Relaxed crystal structures

Cs2ZrCl6 (Fm-3m), relaxed in PBE:
{"group": "Fm-3m", "cell": {"a": 10.765}, "sites": [["Zr", "4a", 0, 0, 0], ["Cs", "8c", 0.25, 0.25, 0.25], ["Cl", "24e", 0.2309, 0, 0]]}

Rb2ZrCl6 (Fm-3m), relaxed in PBE:
{"group": "Fm-3m", "cell": {"a": 10.467}, "sites": [["Zr", "4a", 0, 0, 0], ["Rb", "8c", 0.25, 0.25, 0.25], ["Cl", "24e", 0.2371, 0, 0]]}

HfZrCl8 (P2), relaxed in PBE:
{"group": "P2", "cell": {"a": 7.017, "b": 8.342, "c": 6.332, "beta": 105.81}, "sites": [["Zr", "1a", 0, 0.1487, 0], ["Hf", "1b", 0, 0.8535, 0.5], ["Cl", "2e", 0.2024, 0.0949, 0.7352], ["Cl", "2e", 0.7977, 0.9046, 0.7612], ["Cl", "2e", 0.2319, 0.3281, 0.2059], ["Cl", "2e", 0.7724, 0.6738, 0.2917]]}

BaZrCl6 (R-3), relaxed in PBE:
{"group": "R-3", "cell": {"a": 6.93, "c": 19.118}, "sites": [["Zr", "3a", 0, 0, 0], ["Ba", "3b", 0, 0, 0.5], ["Cl", "18f", 0.3038, 0.2819, 0.0747]]}

LuZrCl7 (P21/m), relaxed in PBE:
{"group": "P2_1/m", "cell": {"a": 12.791, "b": 7.799, "c": 6.804, "beta": 102.3}, "sites": [["Lu", "2a", 0, 0, 0], ["Zr", "2e", 0.2952, 0.25, 0.1034], ["Cl", "2e", 0.0814, 0.25, 0.2511], ["Cl", "2e", 0.9152, 0.25, 0.7664], ["Cl", "4f", 0.1717, 0.0303, 0.8608], ["Cl", "2e", 0.4333, 0.25, 0.9321], ["Cl", "4f", 0.3387, 0.0245, 0.3339]]}

HfZrCl8 (Pma2), relaxed in PBE:
{"group": "Pma2", "cell": {"a": 7.352, "b": 15.696, "c": 7.171}, "sites": [["Hf", "2c", 0.25, 0.0894, 0.904], ["Zr", "2c", 0.25, 0.3122, -0.0093], ["Cl", "2a", 0, 0, 0.066], ["Cl", "2c", 0.25, 0.0051, 0.6371], ["Cl", "4d", 0.0248, 0.1944, 0.8093], ["Cl", "2c", 0.25, 0.1727, 0.207], ["Cl", "2c", 0.25, 0.3897, 0.7127], ["Cl", "4d", 0.0024, 0.3686, 0.1502]]}

MgZrBr3Cl3 (P-31m), relaxed in PBE:
{"group": "P-31m", "cell": {"a": 6.753, "c": 12.845}, "sites": [["Mg", "2c", "1/3", "2/3", 0], ["Zr", "2e", 0, 0, 0.2638], ["Br", "6k", 0.3381, 0, 0.1177], ["Cl", "6k", 0.6955, 0, 0.348]]}

MgZrCl6 (P-31m), relaxed in PBE:
{"group": "P-31m", "cell": {"a": 6.414, "c": 12.519}, "sites": [["Mg", "2c", "1/3", "2/3", 0], ["Zr", "2e", 0, 0, 0.2539], ["Cl", "6k", 0.3364, 0, 0.1104], ["Cl", "6k", 0.6821, 0, 0.3423]]}

LuZrCl7 (C2/m), relaxed in PBE:
{"group": "C2/m", "cell": {"a": 6.578, "b": 28.265, "c": 7.082, "beta": 107.21}, "sites": [["Lu", "4g", 0, 0.0689, 0], ["Zr", "4g", 0, 0.353, 0], ["Cl", "4i", 0.1945, 0, 0.2261], ["Cl", "8j", 0.2568, 0.1331, 0.2145], ["Cl", "8j", 0.2661, 0.0769, 0.7968], ["Cl", "8j", 0.7112, 0.2009, 0.2242]]}

LuZrCl7 (P-1), relaxed in PBE:
{"group": "P-1", "cell": {"a": 6.857, "b": 16.348, "c": 7.252, "alpha": 90.59, "beta": 111.27, "gamma": 77.25}, "sites": [["Lu", "2i", 0.224, 0.0601, 0.013], ["Zr", "2i", 0.1002, 0.3118, 1.0197], ["Cl", "2i", 1.0083, 0.0322, 0.2276], ["Cl", "2i", 0.5527, 0.9402, 0.2132], ["Cl", "2i", 0.3699, 0.1735, 0.2335], ["Cl", "2i", 0.9479, 0.1971, 0.8122], ["Cl", "2i", 0.8195, 0.4077, 0.7799], ["Cl", "2i", 0.392, 0.3558, 0.9979], ["Cl", "2i", 1.0343, 0.3555, 0.3024]]}

Tl2ZrCl6 (Fm-3m), relaxed in PBE:
{"group": "Fm-3m", "cell": {"a": 10.296}, "sites": [["Zr", "4a", 0, 0, 0], ["Tl", "8c", 0.25, 0.25, 0.25], ["Cl", "24e", 0.2408, 0, 0]]}
